Relaxed structures from a DFT study of these cases, among others:
- the reaction Al* + F* + CH3OH(g) → Al(OCH3)* + HF(g) at a top Al atom (originally bonded to 4 F and 2 O) on amorphous AlOF
- the reaction Al(OCH3)* + 2 F* → Al vacancy + AlF2(OCH3)(g) at a top Al atom (originally bonded to 4 F and 2 O) on amorphous AlOF
- the reaction Al* + 3 F* → Al vacancy + AlF3(g) at a top Al atom (originally bonded to 4 F and 2 O) on amorphous AlOF
- the reaction Al* + 3 F* + CH3OH(g) → Al vacancy + AlF2(OCH3)(g) + HF(g) at a top Al atom (originally bonded to 4 F and 2 O) on amorphous AlOF
- the vacancy left by removing a top Al atom (originally bonded to 4 F and 2 O) and 3 F on amorphous AlOF
- gaseous AlF2(OCH3)
- the reaction Al* + F* + Si(CH3)3(OCH3)(g) → Al(OCH3)* + SiF(CH3)3(g) at a top Al atom (originally bonded to 4 F and 2 O) on amorphous AlOF
- the reaction Al* + 3 F* + Si(CH3)3(OCH3)(g) → Al vacancy + AlF2(OCH3)(g) + SiF(CH3)3(g) at a top Al atom (originally bonded to 4 F and 2 O) on amorphous AlOF

They can include metastable forms and reference structures, such as a clean host or a free molecule. Learned potentials proposed many of the starting structures, and made any amorphous part.

A slab (Al36CF35H3O37), relaxed in r2SCAN+rVV10 with the first 50 atoms held:
112
Lattice="11.8 0 0 0 11.8 0 0 0 30" pbc="T T F"
F 10.697 7.894 6
F 9.956 0.698 6.312
F 0.081 10.541 6.388
F 7.578 2.884 6.626
F 10.168 3.12 6.922
Al 11.182 9.065 7.038
F 0.736 4.896 7.112
F 4.406 11.67 7.09
F 0.494 1.266 7.216
F 5.581 4.692 7.21
Al 8.903 1.732 7.39
Al 10.992 11.716 7.613
F 3.149 5.864 7.743
O 7.801 0.434 7.751
O 10.007 10.14 7.834
Al 11.315 3.894 7.93
F 7.989 8.231 7.868
F 2.638 10.022 7.952
Al 6.657 3.512 8.078
O 0.449 8.503 8.326
O 5.63 2.116 8.474
Al 1.987 4.706 8.517
Al 3.735 11.307 8.586
O 10.121 1.186 8.706
Al 4.669 5.369 8.722
Al 6.506 0.613 8.793
F 8.25 3.054 8.789
O 0.904 3.211 8.783
F 10.396 4.955 8.819
Al 1.187 1.349 8.881
O 0.516 11.398 8.9
O 2.969 1.115 9.017
O 3.532 3.892 8.958
O 5.281 7.063 9.12
Al 8.951 9.459 9.069
Al 6.886 7.761 9.151
Al 1.305 9.852 9.228
F 1.041 6.029 9.378
O 5.343 11.234 9.398
Al 4.187 2.355 9.492
O 6.14 4.533 9.494
Al 11.675 7.544 9.806
O 9.956 8.141 9.762
O 7.263 9.385 9.835
O 7.86 6.577 10.014
F 2.766 10.49 10.148
Al 9.255 0.782 10.188
F 3.42 5.972 10.242
F 9.342 10.8 10.253
O 7.462 0.971 10.381
F 0.812 1.456 10.615
O 0.752 8.885 10.709
Al 5.93 10.291 10.815
Al 6.997 5.265 10.89
Al 4.443 7.222 10.906
O 4.895 8.908 11.011
O 4.956 2.041 11.076
Al 9.278 7.053 11.071
O 11.005 6.386 11.172
Al 6.705 2.129 11.511
F 2.44 3.444 11.529
O 10.058 1.228 11.607
O 7.488 3.692 11.677
O 5.592 6.062 11.694
F 0.005 3.515 11.767
O 4.717 11.158 11.995
F 2.667 1.098 12.167
Al 1.151 2.165 12.166
O 3.22 7.793 12.228
Al 11.637 5.195 12.285
O 8.263 5.942 12.331
Al 3.753 9.607 12.289
O 9.184 8.228 12.42
Al 0.652 9.36 12.389
F 6.959 9.947 12.376
Al 4.534 1.047 12.61
O 2.116 10.257 12.841
Al 10.606 0.26 12.885
O 10.987 10.254 12.87
O 1.446 5.426 12.957
O 6.372 1.29 13.055
Al 2.862 4.163 13.124
O 0.459 0.852 13.209
Al 8.312 4.35 13.209
F 10.27 4.709 13.245
F 0.717 7.881 13.271
Al 9.292 9.759 13.321
F 4.117 2.894 13.366
Al 5.514 5.981 13.447
Al 2.413 6.861 13.496
O 9.001 11.543 13.629
F 1.662 2.995 13.75
O 3.818 5.541 13.683
Al 8.211 7.294 13.687
Al 1.912 11.721 13.849
F 8.653 2.833 13.91
O 6.383 7.471 13.867
F 4.693 9.379 13.866
Al 6.465 9.282 14.022
O 6.653 4.716 14.061
F 3.609 0.457 14.153
Al 7.516 0.589 14.223
O 8.194 8.995 14.485
F 6.5 10.943 14.672
F 8.829 6.173 14.802
F 2.527 7.461 15.04
C 6.433 4.28 15.436
F 1.397 11.287 15.355
H 6.986 3.361 15.61
H 5.369 4.09 15.577
F 7.622 1.227 15.74
H 6.777 5.058 16.119

A slab (Al36CF35H3O37), relaxed in r2SCAN+rVV10 with the first 50 atoms held:
112
Lattice="11.8 0 0 0 11.8 0 0 0 30" pbc="T T F"
F 10.697 7.894 6
F 9.956 0.698 6.312
F 0.081 10.541 6.388
F 7.578 2.884 6.626
F 10.168 3.12 6.922
Al 11.182 9.065 7.038
F 0.736 4.896 7.112
F 4.406 11.67 7.09
F 0.494 1.266 7.216
F 5.581 4.692 7.21
Al 8.903 1.732 7.39
Al 10.992 11.716 7.613
F 3.149 5.864 7.743
O 7.801 0.434 7.751
O 10.007 10.14 7.834
Al 11.315 3.894 7.93
F 7.989 8.231 7.868
F 2.638 10.022 7.952
Al 6.657 3.512 8.078
O 0.449 8.503 8.326
O 5.63 2.116 8.474
Al 1.987 4.706 8.517
Al 3.735 11.307 8.586
O 10.121 1.186 8.706
Al 4.669 5.369 8.722
Al 6.506 0.613 8.793
F 8.25 3.054 8.789
O 0.904 3.211 8.783
F 10.396 4.955 8.819
Al 1.187 1.349 8.881
O 0.516 11.398 8.9
O 2.969 1.115 9.017
O 3.532 3.892 8.958
O 5.281 7.063 9.12
Al 8.951 9.459 9.069
Al 6.886 7.761 9.151
Al 1.305 9.852 9.228
F 1.041 6.029 9.378
O 5.343 11.234 9.398
Al 4.187 2.355 9.492
O 6.14 4.533 9.494
Al 11.675 7.544 9.806
O 9.956 8.141 9.762
O 7.263 9.385 9.835
O 7.86 6.577 10.014
F 2.766 10.49 10.148
Al 9.255 0.782 10.188
F 3.42 5.972 10.242
F 9.342 10.8 10.253
O 7.462 0.971 10.381
F 0.812 1.456 10.616
O 0.751 8.885 10.709
Al 5.93 10.291 10.815
Al 6.997 5.265 10.89
Al 4.443 7.222 10.907
O 4.896 8.908 11.012
O 4.956 2.041 11.076
Al 9.278 7.053 11.071
O 11.005 6.385 11.172
Al 6.705 2.129 11.51
F 2.439 3.443 11.53
O 10.057 1.227 11.608
O 7.489 3.692 11.678
O 5.592 6.062 11.694
F 0.005 3.514 11.768
O 4.717 11.158 11.995
F 2.667 1.096 12.168
Al 1.15 2.165 12.167
O 3.221 7.793 12.228
Al 11.638 5.195 12.284
O 8.263 5.942 12.33
Al 3.753 9.607 12.289
O 9.185 8.226 12.421
Al 0.653 9.361 12.389
F 6.96 9.946 12.377
Al 4.535 1.046 12.609
O 2.116 10.257 12.841
Al 10.606 0.26 12.886
O 10.987 10.254 12.87
O 1.446 5.425 12.957
O 6.372 1.29 13.055
Al 2.861 4.163 13.126
O 0.459 0.852 13.209
Al 8.313 4.352 13.211
F 10.27 4.709 13.246
F 0.717 7.881 13.27
Al 9.293 9.759 13.322
F 4.117 2.893 13.366
Al 5.513 5.98 13.447
Al 2.411 6.862 13.497
O 9.001 11.542 13.631
O 3.817 5.541 13.684
Al 8.21 7.291 13.687
F 1.662 2.995 13.751
Al 1.913 11.722 13.848
F 8.654 2.833 13.91
O 6.382 7.47 13.868
F 4.694 9.38 13.866
Al 6.465 9.282 14.021
O 6.652 4.716 14.06
F 3.611 0.457 14.153
Al 7.516 0.59 14.223
O 8.195 8.993 14.486
F 6.502 10.942 14.672
F 8.822 6.164 14.8
F 2.523 7.464 15.039
C 6.425 4.277 15.433
F 1.398 11.288 15.354
H 5.382 3.977 15.536
H 7.061 3.421 15.639
F 7.615 1.232 15.738
H 6.66 5.093 16.117

A slab (Al36CF35H3O37), relaxed in r2SCAN+rVV10 with the first 50 atoms held:
112
Lattice="11.8 0 0 0 11.8 0 0 0 30" pbc="T T F"
F 10.697 7.894 6
F 9.956 0.698 6.312
F 0.081 10.541 6.388
F 7.578 2.884 6.626
F 10.168 3.12 6.922
Al 11.182 9.065 7.038
F 0.736 4.896 7.112
F 4.406 11.67 7.09
F 0.494 1.266 7.216
F 5.581 4.692 7.21
Al 8.903 1.732 7.39
Al 10.992 11.716 7.613
F 3.149 5.864 7.743
O 7.801 0.434 7.751
O 10.007 10.14 7.834
Al 11.315 3.894 7.93
F 7.989 8.231 7.868
F 2.638 10.022 7.952
Al 6.657 3.512 8.078
O 0.449 8.503 8.326
O 5.63 2.116 8.474
Al 1.987 4.706 8.517
Al 3.735 11.307 8.586
O 10.121 1.186 8.706
Al 4.669 5.369 8.722
Al 6.506 0.613 8.793
F 8.25 3.054 8.789
O 0.904 3.211 8.783
F 10.396 4.955 8.819
Al 1.187 1.349 8.881
O 0.516 11.398 8.9
O 2.969 1.115 9.017
O 3.532 3.892 8.958
O 5.281 7.063 9.12
Al 8.951 9.459 9.069
Al 6.886 7.761 9.151
Al 1.305 9.852 9.228
F 1.041 6.029 9.378
O 5.343 11.234 9.398
Al 4.187 2.355 9.492
O 6.14 4.533 9.494
Al 11.675 7.544 9.806
O 9.956 8.141 9.762
O 7.263 9.385 9.835
O 7.86 6.577 10.014
F 2.766 10.49 10.148
Al 9.255 0.782 10.188
F 3.42 5.972 10.242
F 9.342 10.8 10.253
O 7.462 0.971 10.381
F 0.81 1.423 10.612
O 0.752 8.885 10.708
Al 5.931 10.291 10.816
Al 7.006 5.253 10.906
Al 4.442 7.228 10.888
O 4.89 8.911 11.005
O 4.965 2.035 11.081
O 11.004 6.384 11.148
Al 9.277 7.049 11.061
Al 6.72 2.134 11.532
F 2.447 3.411 11.515
O 10.043 1.214 11.623
F 0.023 3.491 11.691
O 7.488 3.7 11.738
O 5.584 6.075 11.68
O 4.724 11.151 12.002
F 2.66 1.074 12.179
Al 1.141 2.142 12.156
Al 11.649 5.165 12.213
O 3.223 7.787 12.227
O 8.26 5.948 12.297
Al 3.754 9.602 12.289
O 9.191 8.205 12.434
Al 0.649 9.356 12.388
F 6.962 9.904 12.394
Al 4.543 1.043 12.614
O 2.116 10.245 12.843
Al 10.594 0.238 12.894
O 1.438 5.409 12.909
O 10.98 10.234 12.883
O 6.379 1.268 13.066
Al 2.848 4.143 13.108
O 0.45 0.835 13.206
F 10.31 4.656 13.175
Al 8.343 4.433 13.316
F 0.705 7.866 13.253
Al 9.288 9.73 13.342
F 4.099 2.878 13.363
Al 5.444 5.998 13.421
Al 2.384 6.848 13.472
O 8.992 11.512 13.648
F 1.633 2.99 13.732
O 3.777 5.533 13.672
Al 8.194 7.243 13.667
Al 1.918 11.718 13.842
F 6.478 4.701 13.934
O 6.364 7.437 13.879
F 4.693 9.359 13.868
F 8.584 2.909 14.029
Al 6.462 9.248 14.033
F 3.616 0.443 14.156
Al 7.507 0.572 14.252
O 8.2 8.924 14.51
O 8.651 5.827 14.671
F 6.511 10.9 14.69
F 2.479 7.432 15.026
F 1.4 11.286 15.35
F 7.641 1.167 15.779
C 8.612 5.639 16.09
H 9.366 4.907 16.375
H 7.63 5.268 16.392
H 8.819 6.583 16.593

A slab (Al36CF35H3O37), relaxed in r2SCAN+rVV10 with the first 50 atoms held:
112
Lattice="11.8 0 0 0 11.8 0 0 0 30" pbc="T T F"
F 10.697 7.894 6
F 9.956 0.698 6.312
F 0.081 10.541 6.388
F 7.578 2.884 6.626
F 10.168 3.12 6.922
Al 11.182 9.065 7.038
F 0.736 4.896 7.112
F 4.406 11.67 7.09
F 0.494 1.266 7.216
F 5.581 4.692 7.21
Al 8.903 1.732 7.39
Al 10.992 11.716 7.613
F 3.149 5.864 7.743
O 7.801 0.434 7.751
O 10.007 10.14 7.834
Al 11.315 3.894 7.93
F 7.989 8.231 7.868
F 2.638 10.022 7.952
Al 6.657 3.512 8.078
O 0.449 8.503 8.326
O 5.63 2.116 8.474
Al 1.987 4.706 8.517
Al 3.735 11.307 8.586
O 10.121 1.186 8.706
Al 4.669 5.369 8.722
Al 6.506 0.613 8.793
F 8.25 3.054 8.789
O 0.904 3.211 8.783
F 10.396 4.955 8.819
Al 1.187 1.349 8.881
O 0.516 11.398 8.9
O 2.969 1.115 9.017
O 3.532 3.892 8.958
O 5.281 7.063 9.12
Al 8.951 9.459 9.069
Al 6.886 7.761 9.151
Al 1.305 9.852 9.228
F 1.041 6.029 9.378
O 5.343 11.234 9.398
Al 4.187 2.355 9.492
O 6.14 4.533 9.494
Al 11.675 7.544 9.806
O 9.956 8.141 9.762
O 7.263 9.385 9.835
O 7.86 6.577 10.014
F 2.766 10.49 10.148
Al 9.255 0.782 10.188
F 3.42 5.972 10.242
F 9.342 10.8 10.253
O 7.462 0.971 10.381
F 0.806 1.454 10.612
O 0.751 8.884 10.708
Al 5.929 10.293 10.816
Al 6.999 5.266 10.888
Al 4.442 7.226 10.9
O 4.891 8.911 11.009
O 4.959 2.044 11.072
Al 9.279 7.057 11.075
O 10.995 6.376 11.184
Al 6.707 2.129 11.511
F 2.442 3.449 11.523
O 10.055 1.244 11.605
O 7.504 3.694 11.671
O 5.595 6.068 11.688
F 0.009 3.518 11.768
O 4.711 11.161 11.994
F 2.667 1.101 12.156
Al 1.159 2.171 12.155
O 3.222 7.794 12.231
Al 11.608 5.193 12.325
O 8.295 5.943 12.331
Al 3.75 9.612 12.287
O 9.178 8.24 12.42
Al 0.646 9.363 12.387
F 6.957 9.952 12.37
Al 4.537 1.051 12.609
O 2.11 10.259 12.839
Al 10.605 0.263 12.874
O 10.981 10.261 12.861
O 1.444 5.421 12.964
O 6.364 1.292 13.051
Al 2.871 4.164 13.12
O 0.456 0.865 13.205
Al 8.395 4.337 13.169
F 0.71 7.883 13.266
Al 9.279 9.78 13.317
F 4.127 2.9 13.35
O 10.282 4.67 13.444
Al 5.502 6.009 13.44
Al 2.406 6.86 13.491
O 9.002 11.565 13.624
F 1.681 2.988 13.747
O 3.824 5.545 13.678
Al 8.205 7.312 13.689
Al 1.907 11.726 13.846
F 8.501 2.786 13.909
F 6.646 4.767 13.945
O 6.377 7.484 13.853
F 4.688 9.388 13.867
Al 6.461 9.308 14.023
F 3.598 0.464 14.149
Al 7.528 0.646 14.237
O 8.187 9.013 14.482
H 11.017 3.098 14.63
C 10.767 4.154 14.724
F 6.501 10.97 14.654
F 8.712 6.202 14.859
H 11.647 4.719 15.027
F 2.498 7.439 15.043
F 1.378 11.297 15.348
H 9.992 4.285 15.474
F 7.66 1.194 15.783

A slab (Al36CF35H3O37), relaxed in r2SCAN+rVV10 with the first 50 atoms held:
112
Lattice="11.8 0 0 0 11.8 0 0 0 30" pbc="T T F"
F 10.697 7.894 6
F 9.956 0.698 6.312
F 0.081 10.541 6.388
F 7.578 2.884 6.626
F 10.168 3.12 6.922
Al 11.182 9.065 7.038
F 0.736 4.896 7.112
F 4.406 11.67 7.09
F 0.494 1.266 7.216
F 5.581 4.692 7.21
Al 8.903 1.732 7.39
Al 10.992 11.716 7.613
F 3.149 5.864 7.743
O 7.801 0.434 7.751
O 10.007 10.14 7.834
Al 11.315 3.894 7.93
F 7.989 8.231 7.868
F 2.638 10.022 7.952
Al 6.657 3.512 8.078
O 0.449 8.503 8.326
O 5.63 2.116 8.474
Al 1.987 4.706 8.517
Al 3.735 11.307 8.586
O 10.121 1.186 8.706
Al 4.669 5.369 8.722
Al 6.506 0.613 8.793
F 8.25 3.054 8.789
O 0.904 3.211 8.783
F 10.396 4.955 8.819
Al 1.187 1.349 8.881
O 0.516 11.398 8.9
O 2.969 1.115 9.017
O 3.532 3.892 8.958
O 5.281 7.063 9.12
Al 8.951 9.459 9.069
Al 6.886 7.761 9.151
Al 1.305 9.852 9.228
F 1.041 6.029 9.378
O 5.343 11.234 9.398
Al 4.187 2.355 9.492
O 6.14 4.533 9.494
Al 11.675 7.544 9.806
O 9.956 8.141 9.762
O 7.263 9.385 9.835
O 7.86 6.577 10.014
F 2.766 10.49 10.148
Al 9.255 0.782 10.188
F 3.42 5.972 10.242
F 9.342 10.8 10.253
O 7.462 0.971 10.381
F 0.76 1.414 10.6
O 0.772 8.87 10.709
Al 5.942 10.304 10.811
Al 7.016 5.244 10.918
Al 4.47 7.208 10.925
O 4.954 2.038 11.064
O 11.003 6.374 11.147
Al 9.276 7.036 11.057
O 5.013 8.869 11.138
Al 6.7 2.157 11.499
F 2.436 3.392 11.5
O 10.015 1.139 11.664
F 0.015 3.45 11.714
O 7.507 3.681 11.738
O 5.583 6.027 11.711
F 2.672 1.059 12.075
Al 1.149 2.091 12.147
O 4.725 11.127 12.052
Al 11.646 5.14 12.205
F 7.197 10.512 12.179
O 8.245 5.926 12.291
O 3.262 7.752 12.27
O 9.146 8.186 12.428
Al 0.724 9.295 12.401
Al 3.867 9.538 12.44
Al 4.475 1.044 12.574
Al 10.627 0.141 12.893
O 1.438 5.367 12.903
O 11.046 10.14 12.939
O 2.174 10.177 12.912
O 6.351 1.245 13.012
Al 2.829 4.101 13.099
O 0.479 0.757 13.191
F 10.304 4.655 13.163
F 0.726 7.795 13.241
F 4.091 2.828 13.338
Al 8.348 4.425 13.354
Al 9.369 9.601 13.437
Al 5.435 5.913 13.458
Al 2.395 6.793 13.49
Al 7.335 11.716 13.497
Al 8.126 7.217 13.647
F 1.636 2.928 13.721
O 3.763 5.466 13.694
O 9.056 11.384 13.683
F 6.473 4.609 13.932
Al 1.885 11.626 13.911
O 6.34 7.306 14.006
F 4.771 9.306 13.989
F 3.534 0.457 14.146
F 8.601 2.968 14.159
O 8.193 8.846 14.55
O 8.65 5.826 14.664
F 6.552 10.825 14.742
Al 6.359 8.928 14.861
F 2.466 7.388 15.037
F 1.325 11.221 15.407
C 8.5 5.702 16.083
H 8.962 4.769 16.405
H 7.443 5.697 16.358
F 5.988 8.756 16.451
H 8.99 6.54 16.578

A slab (Al36CF35H3O37), relaxed in r2SCAN+rVV10 with the first 50 atoms held:
112
Lattice="11.8 0 0 0 11.8 0 0 0 30" pbc="T T F"
F 10.697 7.894 6
F 9.956 0.698 6.312
F 0.081 10.541 6.388
F 7.578 2.884 6.626
F 10.168 3.12 6.922
Al 11.182 9.065 7.038
F 0.736 4.896 7.112
F 4.406 11.67 7.09
F 0.494 1.266 7.216
F 5.581 4.692 7.21
Al 8.903 1.732 7.39
Al 10.992 11.716 7.613
F 3.149 5.864 7.743
O 7.801 0.434 7.751
O 10.007 10.14 7.834
Al 11.315 3.894 7.93
F 7.989 8.231 7.868
F 2.638 10.022 7.952
Al 6.657 3.512 8.078
O 0.449 8.503 8.326
O 5.63 2.116 8.474
Al 1.987 4.706 8.517
Al 3.735 11.307 8.586
O 10.121 1.186 8.706
Al 4.669 5.369 8.722
Al 6.506 0.613 8.793
F 8.25 3.054 8.789
O 0.904 3.211 8.783
F 10.396 4.955 8.819
Al 1.187 1.349 8.881
O 0.516 11.398 8.9
O 2.969 1.115 9.017
O 3.532 3.892 8.958
O 5.281 7.063 9.12
Al 8.951 9.459 9.069
Al 6.886 7.761 9.151
Al 1.305 9.852 9.228
F 1.041 6.029 9.378
O 5.343 11.234 9.398
Al 4.187 2.355 9.492
O 6.14 4.533 9.494
Al 11.675 7.544 9.806
O 9.956 8.141 9.762
O 7.263 9.385 9.835
O 7.86 6.577 10.014
F 2.766 10.49 10.148
Al 9.255 0.782 10.188
F 3.42 5.972 10.242
F 9.342 10.8 10.253
O 7.462 0.971 10.381
F 0.761 1.414 10.6
O 0.772 8.87 10.709
Al 5.942 10.304 10.811
Al 7.016 5.244 10.918
Al 4.47 7.208 10.925
O 4.954 2.037 11.064
O 11.003 6.375 11.147
Al 9.276 7.036 11.057
O 5.013 8.869 11.137
Al 6.7 2.157 11.499
F 2.436 3.391 11.5
O 10.015 1.139 11.664
F 0.014 3.451 11.714
O 7.507 3.681 11.738
O 5.583 6.027 11.71
F 2.671 1.058 12.078
Al 1.148 2.091 12.148
O 4.725 11.126 12.051
Al 11.646 5.141 12.205
F 7.198 10.513 12.179
O 8.245 5.926 12.291
O 3.262 7.752 12.27
O 9.145 8.186 12.428
Al 0.724 9.295 12.4
Al 3.867 9.538 12.44
Al 4.475 1.044 12.574
Al 10.627 0.141 12.893
O 1.438 5.367 12.902
O 11.046 10.14 12.939
O 2.174 10.177 12.911
O 6.351 1.245 13.012
Al 2.828 4.101 13.099
O 0.478 0.757 13.191
F 10.305 4.656 13.164
F 0.726 7.795 13.241
F 4.091 2.828 13.338
Al 8.348 4.424 13.354
Al 9.369 9.601 13.437
Al 5.434 5.913 13.458
Al 2.395 6.794 13.489
Al 7.335 11.716 13.497
Al 8.125 7.217 13.647
F 1.635 2.928 13.721
O 3.763 5.466 13.693
O 9.056 11.383 13.683
F 6.473 4.609 13.932
Al 1.887 11.628 13.909
O 6.339 7.306 14.006
F 4.771 9.307 13.989
F 3.537 0.456 14.146
F 8.601 2.968 14.158
O 8.193 8.846 14.55
O 8.649 5.827 14.664
F 6.552 10.825 14.742
Al 6.358 8.928 14.861
F 2.466 7.387 15.037
F 1.329 11.224 15.406
C 8.498 5.701 16.083
H 7.442 5.609 16.349
H 9.032 4.813 16.417
F 5.988 8.756 16.451
H 8.911 6.582 16.575

A slab (Al36CF35H3O37), relaxed in r2SCAN+rVV10 with the first 50 atoms held:
112
Lattice="11.8 0 0 0 11.8 0 0 0 30" pbc="T T F"
F 10.697 7.894 6
F 9.956 0.698 6.312
F 0.081 10.541 6.388
F 7.578 2.884 6.626
F 10.168 3.12 6.922
Al 11.182 9.065 7.038
F 0.736 4.896 7.112
F 4.406 11.67 7.09
F 0.494 1.266 7.216
F 5.581 4.692 7.21
Al 8.903 1.732 7.39
Al 10.992 11.716 7.613
F 3.149 5.864 7.743
O 7.801 0.434 7.751
O 10.007 10.14 7.834
Al 11.315 3.894 7.93
F 7.989 8.231 7.868
F 2.638 10.022 7.952
Al 6.657 3.512 8.078
O 0.449 8.503 8.326
O 5.63 2.116 8.474
Al 1.987 4.706 8.517
Al 3.735 11.307 8.586
O 10.121 1.186 8.706
Al 4.669 5.369 8.722
Al 6.506 0.613 8.793
F 8.25 3.054 8.789
O 0.904 3.211 8.783
F 10.396 4.955 8.819
Al 1.187 1.349 8.881
O 0.516 11.398 8.9
O 2.969 1.115 9.017
O 3.532 3.892 8.958
O 5.281 7.063 9.12
Al 8.951 9.459 9.069
Al 6.886 7.761 9.151
Al 1.305 9.852 9.228
F 1.041 6.029 9.378
O 5.343 11.234 9.398
Al 4.187 2.355 9.492
O 6.14 4.533 9.494
Al 11.675 7.544 9.806
O 9.956 8.141 9.762
O 7.263 9.385 9.835
O 7.86 6.577 10.014
F 2.766 10.49 10.148
Al 9.255 0.782 10.188
F 3.42 5.972 10.242
F 9.342 10.8 10.253
O 7.462 0.971 10.381
F 0.776 1.409 10.599
O 0.742 8.884 10.71
Al 7.012 5.253 10.901
Al 4.47 7.223 10.926
Al 6.004 10.328 10.861
O 4.943 2.048 11.076
Al 9.246 7.088 11.073
O 5.025 8.888 11.139
O 10.956 6.382 11.18
Al 6.692 2.15 11.468
F 2.396 3.398 11.513
O 10.02 1.223 11.638
F 11.789 3.461 11.697
O 7.529 3.681 11.724
O 5.572 6.01 11.711
O 4.748 11.151 12.042
Al 1.119 2.092 12.146
F 7.359 10.418 12.149
F 2.657 1.065 12.15
Al 11.58 5.128 12.214
O 8.201 5.946 12.298
O 3.255 7.776 12.251
O 9.004 8.242 12.422
Al 0.558 9.383 12.386
Al 3.815 9.586 12.364
Al 4.536 1.05 12.624
O 10.813 10.213 12.775
Al 10.586 0.191 12.878
O 1.362 5.393 12.923
O 2.1 10.206 12.86
O 6.384 1.353 13.038
Al 2.759 4.107 13.111
F 10.2 4.528 13.137
Al 8.837 9.897 13.143
O 0.447 0.775 13.188
F 0.69 7.874 13.231
Al 8.309 4.437 13.297
F 4.045 2.856 13.362
Al 5.383 5.798 13.441
Al 2.336 6.844 13.453
Al 8.045 7.27 13.631
F 1.567 2.949 13.732
O 3.701 5.464 13.672
O 9.001 11.68 13.733
F 6.474 4.509 13.913
Al 1.905 11.672 13.861
F 4.791 9.405 13.958
Al 7.74 1.088 14.135
F 8.482 2.775 14.073
O 6.251 7.148 14.103
F 3.589 0.436 14.155
O 7.855 9.01 14.409
O 8.615 5.833 14.64
Al 6.154 8.748 14.859
F 2.482 7.422 15.003
F 1.373 11.283 15.372
F 7.235 0.879 15.684
C 8.484 5.719 16.066
H 7.437 5.567 16.342
H 9.075 4.872 16.416
H 8.851 6.627 16.543
F 5.812 8.869 16.452
